Relaxed structures from a DFT study of these cases:
- the reaction C5H13O2Si* + H2O → C5H14O3Si + H* at a full inhibitor layer of trimethoxy(propyl)silane (bound by Si(nPr)(OMe)3 + H* → SiC5H13O2* + CH4O; 2.5 per nm²) on amorphous HfO2 with 6.7 OH per nm²
- the reaction C5H13O3Si* + H2O → C5H14O3Si + OH* at a full inhibitor layer of trimethoxy(propyl)silane (bound by Si(nPr)(OMe)3 + H* → SiC5H13O2* + CH4O; 2.5 per nm²) on amorphous HfO2 with 6.7 OH per nm²
- H2O adsorbed on a full inhibitor layer of trimethoxy(propyl)silane (bound by Si(nPr)(OMe)3 + H* → SiC5H13O2* + CH4O; 2.5 per nm²) on amorphous HfO2 with 6.7 OH per nm²

They can include metastable forms and reference structures, such as a clean host or a free molecule. Learned potentials proposed many of the starting structures, and made any amorphous part.

A slab (C15H52Hf28O70Si3), relaxed in r2SCAN+rVV10 with the first 49 atoms held:
168
Lattice="11.0452 0 0 -0.3012 10.8186 0 0 0 32.5" pbc="T T F"
H 3.936 6.808 6
O 4.147 7.473 6.655
H 0.503 1.544 7.021
H 2.618 3.776 7.005
O 1.034 0.885 7.479
O 1.971 3.436 7.627
H 6.892 8.544 7.691
O 1.544 9.102 7.869
O 9.528 8.735 8.066
Hf 3.057 7.979 8.209
H 4.377 10.627 8.22
O 2.018 6.307 8.3
O 4.565 9.685 8.312
O 6.901 8.257 8.61
Hf -0.088 9.996 8.559
O 10.165 4.413 8.75
Hf 2.333 1.742 8.914
O 4.261 1.958 8.916
Hf 1.026 4.792 8.981
H 6.879 6.044 8.958
O 9.872 0.572 9.287
O 6.962 5.309 9.578
O 7.571 2.533 9.751
Hf 8.725 8.243 9.782
O 1.72 0.124 9.932
Hf 5.617 9.168 10.042
O 1.548 3.061 10.13
Hf 8.717 4.309 10.109
O 3.958 7.954 10.117
Hf 5.618 2.347 10.356
O 9.403 6.454 10.389
O 10.53 9.066 10.431
O 5.564 0.263 10.567
Hf 8.797 1.012 10.78
O 7.66 9.826 10.836
O 0.983 5.385 10.872
O 5.046 4.194 10.951
O 6.887 7.56 10.973
O 9.74 2.813 11.216
Hf 6.206 5.764 11.69
O 1.466 8.172 11.661
Hf 0.733 10.249 11.7
Hf -0.152 6.857 11.828
Hf 0.517 3.438 11.92
O 7.726 4.499 11.956
O 4.279 2.079 12.061
O 6.846 1.814 12.203
Hf 3.387 7.977 12.179
O 5.192 9.052 12.168
O 9.985 0.154 12.239
O 0.992 1.481 12.344
O 4.175 6.113 12.337
O 10.296 5.026 12.597
O 2.813 10.173 12.552
Hf 5.186 0.309 12.656
Hf 4.008 4 12.744
O 9.403 8.105 12.768
Hf 7.383 8.715 12.76
O 2.082 3.82 13.193
O 6.801 6.86 13.471
O 6.684 10.459 13.542
Hf 7.473 3.119 13.62
O 5.741 4.222 13.615
O 0.462 9.904 13.721
O 0.382 6.864 13.889
Hf 10.796 1.066 13.981
O 8.856 1.708 14.174
O 3.016 8.114 14.227
O -0.079 3.148 14.275
O 4.387 0.304 14.527
Hf 10.202 5.142 14.583
Hf 10.163 8.584 14.721
Hf 2.271 10.103 14.698
O 8.282 4.633 14.844
H 5.794 4.883 14.857
O 7.99 8.787 14.859
O 3.196 5.136 15.006
O 1.563 1.228 15.104
Hf 7.953 0.164 15.213
O 6.574 1.894 15.161
Hf 1.86 3.337 15.209
Hf 1.93 6.799 15.34
Hf 7.351 6.759 15.412
O 9.676 10.526 15.395
O 3.857 2.822 15.479
O 9.428 6.835 15.58
O 0.747 5.069 15.815
O 5.87 5.344 15.785
O 0.949 8.548 15.856
Hf 4.984 1.287 16.21
O 5.962 8.008 16.282
H 5.133 7.597 16.551
H 5.97 9.553 16.554
O 3.038 10.409 16.634
O 6.161 10.553 16.607
H 8.258 2.48 16.731
Hf 4.229 4.673 16.762
O 8.614 1.627 17.028
O 3.135 6.584 17.034
H 9.57 1.759 17.115
O 2.385 3.702 17.39
O 5.305 2.967 17.528
H -0.184 10.474 17.515
H 9.208 7.749 17.655
H 3.28 7.197 17.769
O 7.644 6.434 17.865
H 0.642 7.012 17.995
H 6.047 3.191 18.109
H 10.493 5.712 18.079
H 7.645 8.498 18.096
Si 2.895 10.295 18.22
C 8.311 7.648 18.264
O 5.118 5.571 18.414
H 0.205 9.065 18.444
O 4.44 0.553 18.519
O 0.095 3.1 18.476
C 0.043 10.143 18.532
Si 1.53 3.888 18.748
C 0.195 6.263 18.657
H 1.505 1.106 18.805
O 3.289 8.801 18.797
C 1.619 0.038 19.003
Si 6.594 5.724 18.976
H 8.965 10.06 19.024
H 9.262 2.691 19.163
O 7.257 4.213 19.217
O 1.191 5.421 19.201
H 6.314 0.32 19.324
H 8.603 7.606 19.312
C 10.157 3.205 19.502
H 10.747 6.782 19.484
C 9.905 10.413 19.454
C 5.307 0.608 19.638
H 10.095 0.664 19.635
H 9.894 4.247 19.697
H 3.133 2.427 19.863
H 5.317 1.626 20.028
H 5.351 8.245 20.013
H 1.676 8.268 20.013
C 2.767 8.252 20.011
H 3.099 7.215 20.076
H 1.426 10.769 20.094
C 2.437 3.19 20.226
H 7.457 2.526 20.358
H 10.505 2.746 20.435
H 6.988 8.721 20.368
H 10.042 9.928 20.427
H 4.67 10.746 20.424
C 7.179 3.573 20.482
H 3.98 4.671 20.492
C 6.625 6.601 20.624
C 6.18 8.067 20.704
H 1.712 2.655 20.853
H 6.167 3.616 20.897
H 3.136 8.803 20.88
C 3.193 4.203 21.093
H 7.601 6.48 21.112
H 7.868 4.032 21.199
H 5.931 6.003 21.234
H 2.518 5.013 21.382
H 4.431 2.719 22.09
C 5.781 8.458 22.122
H 5.499 9.512 22.195
C 3.785 3.564 22.344
H 4.934 7.86 22.468
H 6.606 8.29 22.818
H 4.376 4.276 22.927
H 2.994 3.178 22.993

A slab (C15H52Hf28O70Si3), relaxed in r2SCAN+rVV10 with the first 49 atoms held:
168
Lattice="11.0452 0 0 -0.3012 10.8186 0 0 0 32.5" pbc="T T F"
H 3.936 6.808 6
O 4.147 7.473 6.655
H 0.503 1.544 7.021
H 2.618 3.776 7.005
O 1.034 0.885 7.479
O 1.971 3.436 7.627
H 6.892 8.544 7.691
O 1.544 9.102 7.869
O 9.528 8.735 8.066
Hf 3.057 7.979 8.209
H 4.377 10.627 8.22
O 2.018 6.307 8.3
O 4.565 9.685 8.312
O 6.901 8.257 8.61
Hf -0.088 9.996 8.559
O 10.165 4.413 8.75
Hf 2.333 1.742 8.914
O 4.261 1.958 8.916
Hf 1.026 4.792 8.981
H 6.879 6.044 8.958
O 9.872 0.572 9.287
O 6.962 5.309 9.578
O 7.571 2.533 9.751
Hf 8.725 8.243 9.782
O 1.72 0.124 9.932
Hf 5.617 9.168 10.042
O 1.548 3.061 10.13
Hf 8.717 4.309 10.109
O 3.958 7.954 10.117
Hf 5.618 2.347 10.356
O 9.403 6.454 10.389
O 10.53 9.066 10.431
O 5.564 0.263 10.567
Hf 8.797 1.012 10.78
O 7.66 9.826 10.836
O 0.983 5.385 10.872
O 5.046 4.194 10.951
O 6.887 7.56 10.973
O 9.74 2.813 11.216
Hf 6.206 5.764 11.69
O 1.466 8.172 11.661
Hf 0.733 10.249 11.7
Hf -0.152 6.857 11.828
Hf 0.517 3.438 11.92
O 7.726 4.499 11.956
O 4.279 2.079 12.061
O 6.846 1.814 12.203
Hf 3.387 7.977 12.179
O 5.192 9.052 12.168
O 9.962 0.162 12.259
O 0.985 1.478 12.345
O 4.179 6.113 12.34
O 2.797 10.167 12.541
Hf 5.169 0.3 12.642
O 10.294 5.035 12.591
Hf 4.022 3.997 12.769
O 9.397 8.105 12.777
Hf 7.373 8.719 12.763
O 2.083 3.853 13.167
O 6.776 6.87 13.476
O 6.671 10.463 13.544
Hf 7.484 3.116 13.619
O 5.767 4.224 13.617
O 0.463 9.902 13.725
O 0.368 6.883 13.898
Hf 10.787 1.059 13.986
O -0.078 3.156 14.235
O 3.029 8.126 14.226
O 8.859 1.712 14.266
O 4.354 0.246 14.506
Hf 10.202 5.163 14.568
Hf 10.153 8.581 14.721
Hf 2.245 10.089 14.748
O 8.26 4.704 14.772
H 5.808 4.823 14.909
O 7.976 8.777 14.86
O 3.216 5.162 14.988
O 1.561 1.225 15.103
Hf 7.936 0.131 15.232
O 6.575 1.892 15.157
Hf 1.856 3.333 15.166
O 3.87 2.854 15.329
Hf 1.957 6.796 15.331
Hf 7.342 6.718 15.402
O 9.678 10.503 15.388
O 9.425 6.842 15.618
O 0.771 5.085 15.772
O 5.884 5.264 15.842
O 0.998 8.585 15.857
Hf 4.938 1.309 16.103
H 9.631 3.272 16.348
O 5.983 7.939 16.336
H 5.884 9.558 16.554
O 6.054 10.552 16.568
H 5.179 7.521 16.666
Hf 4.182 4.662 16.779
O 3.1 10.571 16.778
O 3.136 6.562 17.024
H 9.853 4.853 17.163
O 8.632 1.005 17.291
O 2.325 3.657 17.313
C 9.734 3.781 17.31
H 9.577 1.196 17.381
H 8.16 1.785 17.605
O 5.072 2.816 17.593
H -0.137 6.649 17.721
H 8.953 7.877 17.729
H 3.157 7.208 17.755
H 0.233 9.897 17.81
H 8.798 3.657 17.856
O 10.81 3.209 18.044
O 7.635 6.333 18.033
H 0.884 0.749 18.175
H 5.737 3.01 18.273
Si 2.583 10.24 18.282
O 5.088 5.486 18.434
C 8.154 7.62 18.424
H 7.372 8.38 18.369
Si 1.213 3.871 18.494
C 0.767 10.54 18.519
O 3.033 8.681 18.664
C -0.005 6.337 18.762
O 1.073 5.447 18.91
H 5.331 10.686 18.943
Si 6.545 5.556 19.057
H 10.102 5.892 19.111
O 7.044 3.968 19.208
O 3.646 0.391 19.371
H 0.189 7.228 19.362
H 8.571 7.58 19.432
H 9.156 10.493 19.442
C 5.016 0.315 19.731
H 3.866 3.239 19.82
H 10.199 1.212 19.888
H 5.377 1.328 19.929
H 1.78 1.929 19.884
C 0.221 10.362 19.943
H 8.136 2.433 20.014
C 1.741 3.008 20.042
H 3.443 7.229 20.045
C 2.891 8.168 19.99
C 10.177 0.143 20.118
H 8.914 4.017 20.147
C 7.953 3.494 20.195
H 1.846 7.963 20.223
H 5.485 8.082 20.184
H 0.182 9.297 20.191
C 3.104 3.467 20.572
H 4.836 10.543 20.644
H 3.113 4.555 20.696
H 3.286 8.87 20.729
H 0.902 10.814 20.671
H 0.966 3.19 20.799
C 6.581 6.296 20.768
H 7.065 8.406 20.837
C 6.186 7.769 20.962
H 9.812 0.024 21.142
H 7.533 3.605 21.199
H 5.858 5.665 21.307
H 7.543 6.104 21.259
H 3.47 1.705 21.769
C 3.471 2.791 21.887
H 4.462 3.094 22.237
C 5.579 8.022 22.337
H 4.655 7.453 22.465
H 5.347 9.078 22.493
H 2.751 3.04 22.671
H 6.267 7.712 23.127

A slab (C15H50Hf28O69Si3), relaxed in r2SCAN+rVV10 with the first 49 atoms held:
165
Lattice="11.0452 0 0 -0.3012 10.8186 0 0 0 32.5" pbc="T T F"
H 3.936 6.808 6
O 4.147 7.473 6.655
H 0.503 1.544 7.021
H 2.618 3.776 7.005
O 1.034 0.885 7.479
O 1.971 3.436 7.627
H 6.892 8.544 7.691
O 1.544 9.102 7.869
O 9.528 8.735 8.066
Hf 3.057 7.979 8.209
H 4.377 10.627 8.22
O 2.018 6.307 8.3
O 4.565 9.685 8.312
O 6.901 8.257 8.61
Hf -0.088 9.996 8.559
O 10.165 4.413 8.75
Hf 2.333 1.742 8.914
O 4.261 1.958 8.916
Hf 1.026 4.792 8.981
H 6.879 6.044 8.958
O 9.872 0.572 9.287
O 6.962 5.309 9.578
O 7.571 2.533 9.751
Hf 8.725 8.243 9.782
O 1.72 0.124 9.932
Hf 5.617 9.168 10.042
O 1.548 3.061 10.13
Hf 8.717 4.309 10.109
O 3.958 7.954 10.117
Hf 5.618 2.347 10.356
O 9.403 6.454 10.389
O 10.53 9.066 10.431
O 5.564 0.263 10.567
Hf 8.797 1.012 10.78
O 7.66 9.826 10.836
O 0.983 5.385 10.872
O 5.046 4.194 10.951
O 6.887 7.56 10.973
O 9.74 2.813 11.216
Hf 6.206 5.764 11.69
O 1.466 8.172 11.661
Hf 0.733 10.249 11.7
Hf -0.152 6.857 11.828
Hf 0.517 3.438 11.92
O 7.726 4.499 11.956
O 4.279 2.079 12.061
O 6.846 1.814 12.203
Hf 3.387 7.977 12.179
O 5.192 9.052 12.168
O 9.954 0.163 12.269
O 0.98 1.473 12.337
O 4.174 6.113 12.335
O 10.293 5.031 12.588
O 2.809 10.179 12.553
Hf 5.16 0.308 12.65
Hf 4.011 4.003 12.744
Hf 7.39 8.695 12.742
O 9.408 8.102 12.763
O 2.089 3.822 13.181
O 6.79 6.86 13.471
O 6.686 10.453 13.492
Hf 7.47 3.124 13.635
O 5.742 4.217 13.619
O 0.458 9.909 13.725
O 0.381 6.87 13.891
Hf 10.796 1.072 13.993
O -0.066 3.158 14.239
O 3.012 8.113 14.226
O 8.864 1.736 14.256
O 4.409 0.266 14.541
Hf 10.202 5.152 14.571
Hf 10.164 8.594 14.725
Hf 2.27 10.101 14.716
O 8.272 4.678 14.808
O 7.984 8.784 14.829
H 5.786 4.904 14.856
O 3.192 5.134 15.005
Hf 7.922 0.135 15.133
O 1.575 1.224 15.088
O 6.573 1.862 15.151
Hf 1.867 3.346 15.201
Hf 1.931 6.799 15.349
Hf 7.363 6.756 15.415
O 9.649 10.533 15.41
O 3.862 2.813 15.458
O 9.437 6.848 15.582
O 0.743 5.072 15.81
O 5.857 5.366 15.778
O 0.956 8.563 15.858
Hf 4.984 1.293 16.219
O 6.042 8.022 16.367
H 5.256 7.604 16.735
H 6.082 9.603 16.665
O 3.047 10.441 16.658
O 6.262 10.603 16.659
Hf 4.227 4.677 16.769
H 0.106 2.09 16.879
O 3.116 6.571 17.048
H 9.977 3.432 17.087
O 2.366 3.694 17.38
O 5.269 2.963 17.519
C 10.491 2.605 17.589
H -0.155 10.47 17.647
H 9.278 7.715 17.706
H 3.262 7.202 17.77
H 9.738 1.875 17.899
O 7.72 6.39 17.893
H 0.571 6.952 18.029
H 6.003 3.161 18.126
H 7.713 8.456 18.14
H 10.47 5.621 18.237
Si 2.947 10.291 18.248
C 8.378 7.605 18.307
O 5.163 5.58 18.382
O 4.511 0.531 18.538
H 0.216 9.086 18.624
O 0.151 3.041 18.73
C 0.2 6.206 18.741
C 0.092 10.172 18.669
Si 1.578 3.862 18.797
O 3.329 8.777 18.777
H 1.601 1.114 18.905
Si 6.641 5.646 18.961
C 1.703 0.041 19.084
O 7.149 4.076 19.129
O 1.257 5.407 19.222
H 9.027 10.196 19.227
H 8.659 7.555 19.358
H 5.898 10.708 19.536
H 9.172 4.238 19.625
H 10.797 6.731 19.59
C 9.995 10.523 19.619
C 5.37 0.589 19.666
H 8.46 2.628 19.737
H 10.25 0.784 19.782
H 5.758 1.606 19.751
H 3.37 2.55 19.782
C 8.272 3.688 19.909
C 2.844 8.236 20.013
H 3.131 7.185 20.052
H 5.403 8.075 20.063
H 1.756 8.3 20.069
C 2.614 3.221 20.207
H 1.548 10.767 20.17
H 3.876 4.963 20.412
H 7.024 8.585 20.448
H 4.824 0.348 20.583
C 6.716 6.451 20.639
H 10.137 10.054 20.598
H 1.981 2.597 20.849
C 6.229 7.902 20.758
H 3.282 8.761 20.866
H 8.073 3.841 20.975
C 3.305 4.292 21.061
H 7.708 6.347 21.095
H 6.058 5.808 21.242
H 2.545 4.911 21.547
H 5.055 3.147 21.63
C 4.233 3.688 22.107
C 5.8 8.252 22.178
H 5.48 9.294 22.26
H 4.971 7.617 22.502
H 3.696 2.979 22.745
H 4.67 4.452 22.756
H 6.624 8.101 22.881

A slab (C10H38Hf28O67Si2), relaxed in r2SCAN+rVV10 with the first 49 atoms held:
145
Lattice="11.0452 0 0 -0.3012 10.8186 0 0 0 32.5" pbc="T T F"
H 3.936 6.808 6
O 4.147 7.473 6.655
H 0.503 1.544 7.021
H 2.618 3.776 7.005
O 1.034 0.885 7.479
O 1.971 3.436 7.627
H 6.892 8.544 7.691
O 1.544 9.102 7.869
O 9.528 8.735 8.066
Hf 3.057 7.979 8.209
H 4.377 10.627 8.22
O 2.018 6.307 8.3
O 4.565 9.685 8.312
O 6.901 8.257 8.61
Hf -0.088 9.996 8.559
O 10.165 4.413 8.75
Hf 2.333 1.742 8.914
O 4.261 1.958 8.916
Hf 1.026 4.792 8.981
H 6.879 6.044 8.958
O 9.872 0.572 9.287
O 6.962 5.309 9.578
O 7.571 2.533 9.751
Hf 8.725 8.243 9.782
O 1.72 0.124 9.932
Hf 5.617 9.168 10.042
O 1.548 3.061 10.13
Hf 8.717 4.309 10.109
O 3.958 7.954 10.117
Hf 5.618 2.347 10.356
O 9.403 6.454 10.389
O 10.53 9.066 10.431
O 5.564 0.263 10.567
Hf 8.797 1.012 10.78
O 7.66 9.826 10.836
O 0.983 5.385 10.872
O 5.046 4.194 10.951
O 6.887 7.56 10.973
O 9.74 2.813 11.216
Hf 6.206 5.764 11.69
O 1.466 8.172 11.661
Hf 0.733 10.249 11.7
Hf -0.152 6.857 11.828
Hf 0.517 3.438 11.92
O 7.726 4.499 11.956
O 4.279 2.079 12.061
O 6.846 1.814 12.203
Hf 3.387 7.977 12.179
O 5.192 9.052 12.168
O 9.948 0.16 12.271
O 0.971 1.467 12.34
O 4.17 6.108 12.335
O 10.299 5.024 12.591
O 2.809 10.178 12.557
Hf 5.158 0.31 12.652
Hf 7.387 8.697 12.735
Hf 4.011 4.012 12.751
O 9.405 8.083 12.778
O 2.093 3.789 13.177
O 6.737 6.88 13.461
O 6.688 10.451 13.489
Hf 7.454 3.112 13.642
O 5.73 4.195 13.666
O 0.457 9.896 13.722
O 0.388 6.86 13.889
Hf 10.797 1.062 13.998
O 3.03 8.106 14.218
O 8.864 1.732 14.27
O -0.064 3.153 14.263
O 4.411 0.266 14.543
Hf 10.227 5.145 14.574
Hf 10.178 8.578 14.741
Hf 2.272 10.094 14.718
O 8.268 4.706 14.798
O 7.956 8.756 14.819
H 5.774 4.938 14.956
O 3.186 5.088 14.997
Hf 7.927 0.114 15.137
O 1.577 1.204 15.093
O 6.571 1.812 15.139
Hf 1.868 3.335 15.217
Hf 1.967 6.783 15.348
Hf 7.434 6.721 15.37
O 9.645 10.508 15.394
O 3.853 2.773 15.539
O 9.47 6.829 15.622
O 0.76 5.086 15.811
O 5.85 5.43 15.85
O 0.978 8.559 15.844
Hf 4.987 1.27 16.235
O 3.126 10.36 16.654
O 6.309 10.597 16.713
Hf 4.218 4.631 16.809
H 10.406 2.554 16.852
O 3.199 6.618 16.996
O 6.721 7.731 16.971
H 6.277 9.649 16.976
H 9.707 4.155 17.221
O 5.436 2.988 17.445
O 2.3 3.68 17.359
H 0.298 10.39 17.362
H 3.482 7.318 17.604
H 6.121 7.272 17.569
C 10.028 3.201 17.656
H 0.932 1.11 18.118
H 9.147 2.716 18.085
H 0.799 7.182 18.12
Si 3.125 10.163 18.241
C 0.679 0.068 18.33
H 5.907 3.178 18.258
H 9.583 0.39 18.424
H 10.59 5.963 18.395
O 4.429 0.662 18.516
O -0.068 3.384 18.673
Si 1.469 3.944 18.744
O 4.681 5.141 18.704
O 3.928 8.785 18.671
C 0.416 6.45 18.839
C 10.084 10.81 19.048
C 1.507 10.23 19.135
O 1.429 5.523 19.191
H 4.121 5.754 19.184
H 9.83 9.773 19.282
H 1.224 9.194 19.364
H 6.144 0.449 19.652
C 5.154 0.906 19.72
H 0.094 6.979 19.741
H 2.535 2.041 19.788
H 5.24 1.982 19.864
H 10.4 0.559 19.982
H 3.01 7.483 20.01
C 3.829 8.21 19.978
C 2.31 3.056 20.134
H 1.621 10.724 20.109
H 4.772 7.708 20.196
H 3.282 3.54 20.287
H 4.618 0.495 20.579
H 3.65 8.967 20.746
H 0.549 2.545 21.271
C 1.528 3.002 21.447
H 1.326 4.021 21.791
H 2.43 1.193 22.233
C 2.265 2.231 22.536
H 3.244 2.674 22.733
H 1.707 2.216 23.474

A molecule (C5H14O3Si), relaxed in r2SCAN+rVV10:
23
C5H14O3Si
Si 0.182 0.731 0.291
C -0.927 -2.463 0.792
C 0.211 -1.834 1.588
C 1.043 -0.837 0.77
H -1.482 -3.182 1.395
H -1.631 -1.707 0.437
H -0.541 -2.992 -0.084
H -0.195 -1.328 2.469
H 0.865 -2.626 1.964
H 1.929 -0.531 1.338
H 1.432 -1.321 -0.134
C -0.884 0.025 -2.07
O -1.063 0.561 -0.768
H -1.789 0.217 -2.646
H -0.72 -1.056 -2.028
H -0.036 0.49 -2.582
C 1.092 3.005 -0.786
O 1.348 1.676 -0.355
H 1.996 3.386 -1.261
H 0.271 3.04 -1.509
H 0.84 3.648 0.062
O -0.504 1.441 1.597
H -1.434 1.659 1.52

A slab (C10H38Hf28O67Si2), relaxed in r2SCAN+rVV10 with the first 49 atoms held:
145
Lattice="11.0452 0 0 -0.3012 10.8186 0 0 0 32.5" pbc="T T F"
H 3.936 6.808 6
O 4.146 7.474 6.655
H 0.503 1.544 7.021
H 2.618 3.776 7.005
O 1.034 0.885 7.479
O 1.971 3.436 7.627
H 6.892 8.544 7.691
O 1.544 9.102 7.87
O 9.528 8.735 8.066
Hf 3.057 7.979 8.209
H 4.377 10.627 8.22
O 2.018 6.307 8.3
O 4.565 9.685 8.312
O 6.901 8.256 8.61
Hf -0.088 9.996 8.558
O 10.165 4.413 8.75
Hf 2.333 1.742 8.914
O 4.261 1.958 8.916
Hf 1.026 4.792 8.981
H 6.879 6.044 8.958
O 9.872 0.572 9.287
O 6.962 5.309 9.578
O 7.57 2.533 9.751
Hf 8.725 8.243 9.782
O 1.72 0.124 9.932
Hf 5.617 9.168 10.042
O 1.548 3.061 10.13
Hf 8.717 4.309 10.109
O 3.958 7.954 10.117
Hf 5.618 2.347 10.356
O 9.403 6.454 10.39
O 10.53 9.066 10.431
O 5.564 0.263 10.567
Hf 8.797 1.012 10.78
O 7.66 9.826 10.836
O 0.983 5.385 10.872
O 5.046 4.194 10.951
O 6.887 7.56 10.973
O 9.74 2.813 11.216
Hf 6.206 5.764 11.69
O 1.466 8.172 11.661
Hf 0.732 10.249 11.7
Hf -0.152 6.857 11.828
Hf 0.517 3.438 11.92
O 7.726 4.499 11.956
O 4.279 2.08 12.061
O 6.846 1.814 12.203
Hf 3.387 7.977 12.179
O 5.192 9.052 12.168
O 9.952 0.158 12.266
O 0.973 1.468 12.338
O 4.17 6.109 12.332
Hf 5.151 0.307 12.65
O 10.296 5.026 12.588
O 2.812 10.18 12.558
Hf 4.008 4.015 12.745
Hf 7.382 8.696 12.74
O 9.403 8.085 12.779
O 2.092 3.785 13.183
O 6.732 6.877 13.46
O 6.681 10.453 13.496
Hf 7.465 3.109 13.633
O 5.731 4.179 13.651
O 0.459 9.9 13.724
O 0.391 6.859 13.889
Hf 10.797 1.062 13.996
O 3.03 8.113 14.22
O 8.863 1.723 14.261
O -0.068 3.154 14.252
O 4.413 0.292 14.541
Hf 10.23 5.145 14.572
Hf 10.176 8.579 14.741
Hf 2.275 10.102 14.723
O 8.275 4.692 14.807
O 7.949 8.752 14.824
H 5.78 4.907 14.924
O 3.195 5.106 14.986
Hf 7.924 0.111 15.143
O 1.571 1.211 15.095
O 6.593 1.836 15.179
Hf 1.865 3.341 15.219
Hf 7.432 6.713 15.374
Hf 1.965 6.793 15.354
O 9.642 10.507 15.393
O 3.834 2.784 15.561
O 9.47 6.827 15.617
O 0.761 5.079 15.812
O 5.866 5.382 15.826
O 0.973 8.564 15.841
Hf 4.979 1.286 16.241
O 3.123 10.372 16.65
O 6.295 10.595 16.711
H 10.556 2.41 16.818
Hf 4.212 4.659 16.805
O 3.176 6.598 17.004
O 6.717 7.665 16.987
H 6.24 9.655 16.988
H 9.734 3.966 17.118
H 6.44 3.306 17.28
O 2.331 3.71 17.385
H 0.326 10.328 17.435
O 5.539 3.017 17.458
C 10.102 3.048 17.59
H 6.095 7.209 17.571
H 3.415 7.184 17.735
H 9.241 2.508 17.994
H 0.577 7.178 18.031
H 0.942 1.06 18.18
Si 3.18 10.184 18.24
H 10.43 5.895 18.296
C 0.721 0.012 18.4
O 4.424 0.751 18.465
H 9.616 0.268 18.553
O -0.054 3.316 18.638
O 4.818 5.436 18.577
O 4.055 8.855 18.633
Si 1.441 3.988 18.737
C 0.223 6.431 18.749
H 5.408 4.871 19.083
O 1.278 5.565 19.124
C 1.586 10.207 19.177
C 10.149 10.725 19.157
H 1.341 9.165 19.418
H 9.936 9.684 19.416
H 6.122 0.418 19.604
C 5.198 0.999 19.645
H -0.138 6.951 19.64
H 5.429 2.06 19.673
H 2.579 2.168 19.85
H 4.419 7.288 19.895
C 4.223 8.358 19.969
H 10.476 0.488 20.083
H 1.713 10.712 20.144
C 2.303 3.182 20.163
H 3.247 3.719 20.319
H 5.072 8.855 20.444
H 4.622 0.725 20.532
H 3.324 8.522 20.569
H 0.556 2.613 21.291
C 1.506 3.128 21.467
H 1.245 4.145 21.777
H 2.495 1.394 22.317
C 2.266 2.429 22.588
H 3.216 2.934 22.788
H 1.695 2.409 23.519
